Relaxed surfaces of MoZnN2 (R3m)

Miller indices refer to the conventional cell with roughly a = 2.9 Å, c = 16.1 Å. A slab's termination, or an adsorbate's site, needn't be the most stable one. Unless it was free, the lattice is the bulk crystal's, which may come from another functional.

A (0001) slab (6 Mo, 12 N and 6 Zn atoms), relaxed in r2SCAN with the first 10 atoms held:
24
Lattice="2.9058 0 0 0 5.033 0 0 0 30.6902" pbc="T T F"
Zn 0 1.678 12.66
Zn 1.453 4.194 12.66
N 0 0 14.027
N 1.453 2.516 14.027
Mo 1.453 0.839 15.321
Mo 0 3.355 15.321
N 0 0 16.608
N 1.453 2.516 16.608
Zn 1.453 0.839 18.03
Zn 0 3.355 18.03
Zn 0 4.961 7.542
N 1.453 0.794 8.679
N 0 3.401 8.764
Mo 0 1.705 9.904
Mo 1.453 4.192 9.998
N 1.453 0.875 11.225
N 0 3.339 11.273
N 0 1.697 19.396
N 1.453 4.176 19.376
Mo 0 0.008 20.633
Mo 1.453 2.505 20.751
N 0 1.64 21.905
N 1.453 4.234 21.924
Zn 0 0.087 23.204

A (11-20) slab (8 Mo, 16 N and 8 Zn atoms), relaxed in r2SCAN:
32
Lattice="5.033 0 0 1.6777 5.3701 0 0 0 24.7502" pbc="T T F"
N 0.553 1.615 6.308
Zn 5.053 3.331 6.807
N 3.404 4.221 7.242
Mo 0.333 0.199 7.311
Zn 2.588 2.675 8.505
N 4.139 1.179 8.705
N 5.954 3.947 8.705
Mo 4.244 5.23 8.842
Zn 5.099 2.581 10.044
N 1.741 1.173 10.198
N 3.432 3.971 10.222
Mo 1.744 5.25 10.192
N 4.28 1.176 11.641
Zn 2.576 2.592 11.648
N 5.953 3.967 11.648
Mo 4.279 5.264 11.666
N 1.764 1.176 13.109
Zn 5.093 2.592 13.102
N 3.436 3.967 13.102
Mo 1.763 5.264 13.084
N 5.948 3.971 14.528
N 4.257 1.173 14.552
Mo 4.261 5.25 14.558
Zn 2.583 2.581 14.706
Mo 1.728 5.23 15.908
N 1.622 1.179 16.045
N 3.437 3.947 16.045
Zn 5.105 2.675 16.245
Mo 2.849 0.199 17.439
N 5.921 4.221 17.508
Zn 2.536 3.331 17.943
N 3.07 1.615 18.442

A (0001) slab (3 Mo, 6 N and 3 Zn atoms), relaxed in r2SCAN with the first 4 atoms held:
12
Lattice="2.9058 0 0 -1.4529 2.5165 0 0 0 29.3236" pbc="T T F"
N 0 1.678 12.66
Mo 0 0 13.954
N 0 1.678 15.242
Zn 0 0 16.664
N 0 0 7.437
Mo 1.453 0.839 8.506
N 0 0 9.867
Zn 1.453 0.839 11.251
N 1.453 0.839 18.043
Mo 0 1.678 19.34
N 1.453 0.839 20.606
Zn 0 1.678 22.122

A (01-18) slab (14 Mo, 28 N and 14 Zn atoms), relaxed in r2SCAN with the first 18 atoms held:
56
Lattice="5.8116 0 0 0 8.5948 0 0 0 25.043" pbc="T T F"
N 1.453 7.866 10.978
N 4.359 7.866 10.978
N 0 2.849 11.421
N 2.906 2.849 11.421
Mo 0 0.734 11.464
Mo 2.906 0.734 11.464
Zn 1.453 4.392 12.007
Zn 4.359 4.392 12.007
N 0 5.901 12.55
N 2.906 5.901 12.55
N 1.453 0.884 12.993
N 4.359 0.884 12.993
Mo 1.453 7.364 13.036
Mo 4.359 7.364 13.036
Zn 0 2.427 13.579
Zn 2.906 2.427 13.579
N 1.453 3.936 14.122
N 4.359 3.936 14.122
N 0.005 6.021 7.16
Zn 4.437 7.441 7.177
Zn 1.32 7.499 7.189
Zn 1.827 1.244 7.609
Zn 4.703 1.189 7.701
N 1.515 3.23 7.852
N 4.363 3.223 7.865
N 2.882 6.54 7.92
Mo 0.025 4.58 8.262
Mo 2.923 4.603 8.392
N 2.911 1.273 9.455
N 5.809 1.291 9.478
Zn 2.907 7.359 9.669
N 1.437 4.817 9.782
N 4.402 4.827 9.78
Mo 1.446 2.677 9.909
Mo 4.368 2.687 9.917
Zn 5.811 6.403 10.455
Mo 0.001 5.397 14.616
Mo 2.905 5.404 14.61
N 2.918 7.497 14.567
N 5.8 7.491 14.57
Zn 1.452 0.34 15.136
Zn 4.36 0.36 15.161
N 2.907 1.941 15.613
N 5.811 1.939 15.612
Mo 1.453 3.44 16.202
Mo 4.359 3.424 16.216
N 1.451 5.525 16.154
N 4.361 5.523 16.158
Zn 2.917 6.99 16.839
Zn 5.801 6.99 16.842
N 1.453 8.487 17.241
N 4.358 8.557 17.447
Mo 0.045 1.413 17.506
Mo 2.86 1.415 17.507
N 0.02 3.276 17.69
N 2.887 3.278 17.691

A (0 1 -1 11) slab (9 Mo, 18 N and 9 Zn atoms), relaxed in r2SCAN with the first 14 atoms held:
36
Lattice="2.9058 0 0 1.4529 10.676 0 0 0 25.672" pbc="T T F"
N 1.453 3.874 10.787
N 2.906 8.902 11.087
Zn 2.906 5.314 11.594
Mo 1.453 10.278 11.784
N 2.906 1.699 12.053
N 1.453 6.727 12.353
Zn 1.453 3.139 12.86
Mo 2.906 8.103 13.05
N 2.906 10.2 13.319
N 2.906 4.552 13.619
Zn 2.906 0.964 14.126
Mo 1.453 5.928 14.315
N 1.453 8.025 14.585
N 1.453 2.377 14.885
N 2.906 5.128 7.368
Zn 2.906 9.406 7.827
Zn 2.906 1.041 7.982
N 1.453 8.05 7.989
Mo 1.453 6.159 8.09
N 1.453 2.552 8.576
Mo 2.906 3.927 9.228
N 2.906 6.065 9.626
N 2.906 0.456 9.93
Zn 1.453 7.807 10.184
Mo 1.453 1.771 10.536
Mo 2.906 3.757 15.551
Zn 2.906 9.035 15.61
N 2.906 5.797 15.759
N 2.906 0.199 16.129
Mo 1.453 1.627 16.879
N 1.453 3.693 17.073
N 2.906 8.694 17.702
Zn 2.906 5.135 17.784
Zn 1.453 7.236 17.86
Mo 1.453 10.215 17.946
N 2.906 1.349 18.344
